Relaxed surfaces of PbSrS2 (P4/mmm)

Miller indices refer to the conventional cell with roughly a = 4.2 Å, c = 6.0 Å. A slab's termination, or an adsorbate's site, needn't be the most stable one. Unless it was free, the lattice is the bulk crystal's, which may come from another functional.

A (001) slab (3 Pb, 6 S and 3 Sr atoms), relaxed in r2SCAN+rVV10 with the first 4 atoms held:
12
Lattice="4.2277 0 0 0 4.2277 0 0 0 30.3342" pbc="T T F"
Pb 0 0 13.674
S 2.114 2.114 13.674
S 0 0 16.661
Sr 2.114 2.114 16.661
Pb 0 0 7.794
S 2.114 2.114 7.795
S 0 0 10.651
Sr 2.114 2.114 10.658
Pb 0 0 19.689
S 2.114 2.114 19.673
Sr 2.114 2.114 22.564
S 0 0 22.666

A (110) slab (5 Pb, 10 S and 5 Sr atoms), relaxed in r2SCAN+rVV10:
20
Lattice="5.9737 0 0 0 5.9789 0 0 0 27.3578" pbc="T T F"
S 0 0 7.737
Sr 2.987 0 7.726
S 2.987 2.989 7.734
Pb 0 2.989 7.833
Pb 0 0 10.622
S 0 2.989 10.641
S 2.987 0 10.675
Sr 2.987 2.989 10.673
S 0 0 13.679
Sr 2.987 0 13.679
Pb 0 2.989 13.679
S 2.987 2.989 13.679
Pb 0 0 16.736
S 2.987 0 16.683
S 0 2.989 16.716
Sr 2.987 2.989 16.685
Pb 0 2.989 19.525
S 0 0 19.62
Sr 2.987 0 19.631
S 2.987 2.989 19.624

A (100) slab (8 Pb, 16 S and 8 Sr atoms), relaxed in r2SCAN+rVV10:
32
Lattice="5.9737 0 0 0 8.4554 0 0 0 32.3109" pbc="T T F"
S 0 2.114 7.73
Sr 2.987 2.114 7.868
Pb 0 0.141 9.747
Pb 0 4.086 9.747
S 2.987 0.061 9.796
S 2.987 4.167 9.796
S 0 2.114 11.698
Sr 2.987 6.342 11.807
Sr 2.987 2.114 11.928
S 0 6.342 12.031
S 2.987 4.248 14.029
Pb 0 4.34 14.027
Pb 0 8.343 14.027
S 2.987 8.435 14.029
S 0 6.342 16.039
Sr 2.987 2.114 16.155
Sr 2.987 6.342 16.156
S 0 2.114 16.271
S 2.987 0.02 18.282
Pb 0 0.112 18.284
Pb 0 4.116 18.284
S 2.987 4.208 18.282
S 0 2.114 20.28
Sr 2.987 6.342 20.383
Sr 2.987 2.114 20.503
S 0 6.342 20.613
S 2.987 4.289 22.515
S 2.987 8.395 22.515
Pb 0 4.369 22.564
Pb 0 8.314 22.564
Sr 2.987 6.342 24.443
S 0 6.342 24.581

A (111) slab (12 Pb, 24 S and 12 Sr atoms), relaxed in r2SCAN+rVV10:
48
Lattice="5.9789 0 0 0 13.3599 0 0 0 31.4403" pbc="T T F"
S 0 12.096 7.742
Pb 2.989 12.198 7.799
S 2.989 1.234 9.003
S 0 8.055 9.029
Sr 0 1.297 9.08
Sr 2.989 8.065 9.116
Pb 0 10.637 10.057
S 2.989 10.734 10.159
S 0 3.939 10.421
Pb 2.989 3.936 10.463
S 2.989 6.586 11.625
Sr 0 6.663 11.64
Sr 2.989 13.316 11.697
S 0 0.096 11.752
Pb 0 2.668 12.929
S 2.989 2.731 12.885
S 0 9.286 13.134
Pb 2.989 9.353 13.13
S 2.989 11.931 14.347
Sr 2.989 5.344 14.379
S 0 5.421 14.415
Sr 0 12.011 14.364
Pb 0 8.012 15.607
S 2.989 8.055 15.626
S 0 1.282 15.814
Pb 2.989 1.325 15.833
S 2.989 3.916 17.025
Sr 0 3.993 17.062
Sr 2.989 10.686 17.077
S 0 10.765 17.094
S 2.989 0.051 18.307
Pb 0 13.344 18.31
Pb 2.989 6.669 18.512
S 0 6.606 18.555
S 2.989 9.241 19.688
Sr 0 9.38 19.743
Sr 2.989 2.674 19.8
S 0 2.751 19.815
Pb 0 5.401 20.977
S 2.989 5.398 21.019
S 0 11.963 21.281
Pb 2.989 12.06 21.383
Sr 0 1.272 22.324
S 2.989 1.282 22.412
Sr 2.989 8.04 22.36
S 0 8.103 22.437
Pb 0 10.499 23.641
S 2.989 10.601 23.698
